Relaxed structures from a DFT study of these cases:
- perovskite CaTiO3 with 2 La for Ca and 2 Ga for Ti in 8 formula units; one quasi-random cell, stress-free
- perovskite LaGaO3; stress-free

They can include metastable forms, forms that only their symmetry keeps from distorting, and reference structures, such as a clean host or a free molecule. Many lattices were held, and may come from another functional. Learned potentials proposed many of the starting structures, and made any amorphous part.

A crystal, started in the perovskite structure (6 Ca, 2 Ga, 2 La, 24 O and 6 Ti atoms), loosely relaxed in PBEsol with the lattice free:
40
Lattice="7.6743 -0.0455 0.0045 -0.0455 7.669 0.0009 0.0045 0.0008 7.6456" pbc="T T T"
O 1.721 1.653 0.033
O 5.99 2.186 0.038
O 2.112 6.087 0.011
O 7.639 5.406 1.545
O 2.244 3.83 1.593
O 5.981 7.609 1.608
O 3.871 1.607 1.687
Ti 5.808 5.686 1.944
Ti 5.783 1.934 1.956
Ti 1.958 1.985 1.96
Ti 1.952 5.753 1.97
O 0.036 2.216 2.156
O 5.447 3.809 2.244
O 1.578 7.638 2.204
O 3.797 6.038 2.257
O 5.627 1.521 3.789
O 2.282 2.149 3.793
O 1.641 5.32 3.813
O 6.163 5.926 3.81
Ca 3.716 0.178 3.877
Ca 7.602 0.189 3.889
Ca 7.489 3.829 3.88
Ca 3.722 3.977 3.859
O 5.471 3.835 5.408
O 3.818 6.025 5.391
O 1.616 7.615 5.449
O 0.042 2.214 5.479
Ga 1.957 1.935 5.709
Ga 5.799 1.91 5.716
Ti 1.933 5.702 5.691
Ti 5.766 5.663 5.714
O 3.879 1.611 5.976
O 5.992 7.592 6.025
O 2.242 3.867 6.056
O -0.019 5.47 6.074
Ca 3.986 3.591 7.593
Ca 0.241 3.665 7.583
O 5.343 5.507 7.646
La 0.095 7.579 7.616
La 3.959 7.602 7.616

A crystal, started in the perovskite structure (Ca3GaLaTi3O12), relaxed in PBEsol with the lattice free:
{"group": "Pm", "cell": {"a": 7.664, "b": 7.643, "c": 7.678, "beta": 90.62}, "sites": [["Ca", "1a", 0.4744, 0, 0.5395], ["Ca", "1a", 0.4752, 0, 0.0139], ["Ca", "1a", 0.9796, 0, 0.5211], ["Ca", "1b", 0.031, 0.5, 0.4958], ["Ca", "1b", 0.5125, 0.5, 0.4791], ["Ca", "1b", 0.5165, 0.5, 0.982], ["Ga", "2c", 0.253, 0.2496, 0.7509], ["La", "1a", 0.9926, 0, 0.0128], ["La", "1b", 0.0195, 0.5, 0.9803], ["O", "1a", 0.2105, 0, 0.7139], ["O", "1a", 0.3056, 0, 0.2787], ["O", "1a", 0.7214, 0, 0.2015], ["O", "1a", 0.7946, 0, 0.7729], ["O", "1b", 0.2057, 0.5, 0.2333], ["O", "1b", 0.2809, 0.5, 0.7993], ["O", "1b", 0.6997, 0.5, 0.7232], ["O", "1b", 0.7909, 0.5, 0.2962], ["O", "2c", 0.0027, 0.2053, 0.2867], ["O", "2c", 0.2161, 0.2182, 0.0093], ["O", "2c", 0.2928, 0.286, 0.5003], ["O", "2c", 0.5046, 0.297, 0.2151], ["O", "2c", 0.5048, 0.2063, 0.7923], ["O", "2c", 0.7082, 0.2097, 0.4987], ["O", "2c", 0.7885, 0.284, 0.0012], ["O", "2c", 0.9942, 0.2914, 0.7169], ["Ti", "2c", 0.2554, 0.2487, 0.261], ["Ti", "2c", 0.743, 0.2506, 0.7473], ["Ti", "2c", 0.746, 0.2502, 0.2561]]}

A crystal, started in the perovskite structure (Ca3GaLaTi3O12), relaxed in r2SCAN+rVV10 with the lattice free:
{"group": "Pm", "cell": {"a": 7.673, "b": 7.657, "c": 7.682, "beta": 90.46}, "sites": [["Ca", "1a", 0.4753, 0, 0.5379], ["Ca", "1a", 0.4769, 0, 0.0121], ["Ca", "1a", 0.9825, 0, 0.5211], ["Ca", "1b", 0.0299, 0.5, 0.4973], ["Ca", "1b", 0.5106, 0.5, 0.4823], ["Ca", "1b", 0.5137, 0.5, 0.9819], ["Ga", "2c", 0.2531, 0.2496, 0.7508], ["La", "1a", 0.9947, 0, 0.0108], ["La", "1b", 0.0186, 0.5, 0.9819], ["O", "1a", 0.2128, 0, 0.7172], ["O", "1a", 0.304, 0, 0.2774], ["O", "1a", 0.7208, 0, 0.203], ["O", "1a", 0.792, 0, 0.7733], ["O", "1b", 0.2073, 0.5, 0.2346], ["O", "1b", 0.2799, 0.5, 0.7939], ["O", "1b", 0.7024, 0.5, 0.7229], ["O", "1b", 0.7904, 0.5, 0.2961], ["O", "2c", 0.0025, 0.2068, 0.286], ["O", "2c", 0.2181, 0.2203, 0.0085], ["O", "2c", 0.2916, 0.2835, 0.5005], ["O", "2c", 0.5043, 0.2964, 0.216], ["O", "2c", 0.5044, 0.2087, 0.791], ["O", "2c", 0.7086, 0.2102, 0.499], ["O", "2c", 0.7865, 0.2837, 0.0014], ["O", "2c", 0.9947, 0.2884, 0.7178], ["Ti", "2c", 0.2563, 0.2489, 0.2611], ["Ti", "2c", 0.7427, 0.2505, 0.7471], ["Ti", "2c", 0.746, 0.2501, 0.2564]]}

A crystal, started in the perovskite structure (Ca3GaLaTi3O12), relaxed in LDA with the lattice free:
{"group": "Pm", "cell": {"a": 7.59, "b": 7.572, "c": 7.606, "beta": 90.64}, "sites": [["Ca", "1a", 0.4733, 0, 0.5409], ["Ca", "1a", 0.475, 0, 0.014], ["Ca", "1a", 0.9788, 0, 0.5215], ["Ca", "1b", 0.033, 0.5, 0.4958], ["Ca", "1b", 0.5137, 0.5, 0.4772], ["Ca", "1b", 0.518, 0.5, 0.9809], ["Ga", "2c", 0.2531, 0.2498, 0.751], ["La", "1a", 0.9929, 0, 0.0121], ["La", "1b", 0.0196, 0.5, 0.9808], ["O", "1a", 0.2095, 0, 0.7148], ["O", "1a", 0.307, 0, 0.2787], ["O", "1a", 0.7201, 0, 0.2003], ["O", "1a", 0.794, 0, 0.7724], ["O", "1b", 0.2045, 0.5, 0.235], ["O", "1b", 0.2813, 0.5, 0.799], ["O", "1b", 0.6987, 0.5, 0.7218], ["O", "1b", 0.792, 0.5, 0.2977], ["O", "2c", 0.0021, 0.2046, 0.2871], ["O", "2c", 0.2163, 0.2189, 0.0093], ["O", "2c", 0.2936, 0.286, 0.5012], ["O", "2c", 0.504, 0.2057, 0.7933], ["O", "2c", 0.5041, 0.2992, 0.2147], ["O", "2c", 0.7063, 0.2082, 0.4986], ["O", "2c", 0.7874, 0.2846, 0.001], ["O", "2c", 0.9942, 0.2911, 0.7162], ["Ti", "2c", 0.2577, 0.2491, 0.2609], ["Ti", "2c", 0.7424, 0.2505, 0.7465], ["Ti", "2c", 0.7476, 0.2498, 0.2561]]}
